Relaxed structures: Ge0.875Sn0.125/Ge0.90625Sn0.09375 on Ge0.9Sn0.1(001)

Each layer is strained to the substrate's lattice, and an alloy is one quasirandom cell.

Bulk Ge0.90625Sn0.09375, strained in its (001) plane (29 Ge and 3 Sn atoms), relaxed in r2SCAN+rVV10:
32
Lattice="8.1162 0 0 0 8.1162 0 0 0 11.4752" pbc="T T T"
Ge 0.018 4.075 0.74
Ge 4.027 0.066 0.839
Ge 4.042 3.993 0.818
Ge 0.036 8.105 0.762
Ge 6.102 0.015 2.176
Ge 6.102 4.041 2.175
Ge 2.015 4.059 2.198
Ge 2.015 8.115 2.2
Ge 2.013 2.012 3.586
Ge 6.102 2.028 3.607
Ge 2.028 6.102 3.565
Ge 6.086 6.086 3.585
Ge 0.016 2.013 4.994
Ge 4.04 2.012 4.997
Ge 0.032 6.099 4.974
Ge 4.024 6.098 4.976
Ge 0.1 4.053 6.333
Ge 0.017 0 6.408
Ge 3.953 4.068 6.357
Ge 4.042 8.098 6.432
Sn 6.099 4.124 7.79
Ge 6.105 8.059 7.792
Ge 2.012 0.012 7.868
Ge 2.009 4.041 7.858
Ge 1.948 6.084 9.24
Ge 2.024 2.027 9.334
Ge 6.184 6.181 9.315
Sn 6.08 1.949 9.413
Ge 0.026 6.108 10.769
Sn 4.048 6.102 10.771
Ge 0.1 2.019 10.859
Ge 3.949 2.016 10.87

A superlattice of the two layers (88 Ge and 8 Sn atoms), relaxed in r2SCAN:
96
Lattice="8.1162 0 0 0 8.1162 0 0 0 34.5738" pbc="T T T"
Ge 4.073 0.001 0.731
Ge 4.085 4.054 0.722
Ge 8.09 4.093 0.709
Ge 8.105 8.077 0.718
Ge 2.019 4.085 2.075
Ge 2.02 8.083 2.12
Ge 6.1 4.07 2.165
Ge 6.101 8.098 2.159
Ge 1.946 2.051 3.432
Ge 6.177 2.024 3.542
Ge 2.045 6.057 3.558
Ge 6.076 6.085 3.611
Ge 0.055 2.045 4.974
Sn 4.011 2.041 4.986
Ge 0.026 6.067 4.975
Ge 4.036 6.059 5.041
Ge 0.107 8.106 6.347
Ge 0.028 4.066 6.432
Ge 3.937 8.039 6.47
Ge 4.042 4.116 6.553
Sn 6.117 0.053 7.857
Ge 6.129 4.026 7.869
Ge 1.999 4.088 7.948
Ge 1.984 8.079 7.938
Ge 1.946 2.026 9.312
Ge 6.185 2.127 9.387
Ge 2.007 6.084 9.431
Sn 6.091 6.013 9.521
Sn 4.044 2.047 10.866
Ge 0.03 2.052 10.86
Ge 0.109 6.076 10.958
Ge 3.938 6.072 10.977
Ge 0.024 0.005 12.304
Ge 0.051 4.061 12.337
Ge 4.007 4.12 12.446
Ge 4.034 8.054 12.411
Ge 6.121 4.092 13.74
Ge 6.122 8.082 13.745
Ge 1.991 4.062 13.846
Ge 1.993 8.112 13.799
Ge 6.173 2.033 15.099
Ge 1.941 2.019 15.194
Ge 6.114 6.083 15.216
Ge 2 6.097 15.252
Sn 4.087 2.03 16.643
Ge 8.086 2.028 16.637
Ge 4.069 6.087 16.635
Ge 8.103 6.088 16.675
Ge 8.089 0.006 18.069
Ge 8.103 4.052 18.078
Ge 4.069 4.151 18.139
Ge 4.084 8.023 18.128
Ge 2.018 4.069 19.503
Ge 6.097 4.081 19.54
Ge 2.019 8.106 19.457
Ge 6.097 8.09 19.546
Ge 2.044 2.003 20.878
Ge 6.074 2.028 20.931
Ge 2.002 6.113 20.885
Ge 6.109 6.084 20.987
Ge 0.024 2.008 22.295
Ge 4.035 2.01 22.347
Ge 4.007 6.101 22.318
Ge 0.047 6.102 22.357
Ge 0.107 4.034 23.683
Ge 3.946 4.07 23.711
Ge 0.023 0.017 23.765
Ge 4.037 8.097 23.79
Ge 2.013 0.019 25.236
Ge 2.008 4.033 25.224
Sn 6.1 4.119 25.152
Ge 6.105 8.067 25.156
Ge 1.948 6.084 26.607
Ge 2.026 2.026 26.711
Ge 6.188 6.183 26.687
Sn 6.078 1.948 26.8
Ge 0.109 2.016 28.247
Ge 0.033 6.11 28.151
Sn 4.044 6.105 28.154
Ge 3.94 2.012 28.26
Ge 0.025 4.077 29.604
Ge 0.052 8.104 29.639
Ge 4.008 0.066 29.719
Ge 4.036 3.991 29.684
Ge 6.102 0.022 31.027
Ge 6.104 4.035 31.032
Ge 2.015 4.064 31.085
Ge 2.014 8.112 31.132
Ge 6.078 6.09 32.418
Ge 2.004 2.039 32.512
Ge 6.116 2.024 32.474
Ge 2.036 6.077 32.507
Ge 8.089 6.085 33.847
Ge 4.072 2.029 33.88
Ge 8.105 2.028 33.931
Ge 4.084 6.085 33.889
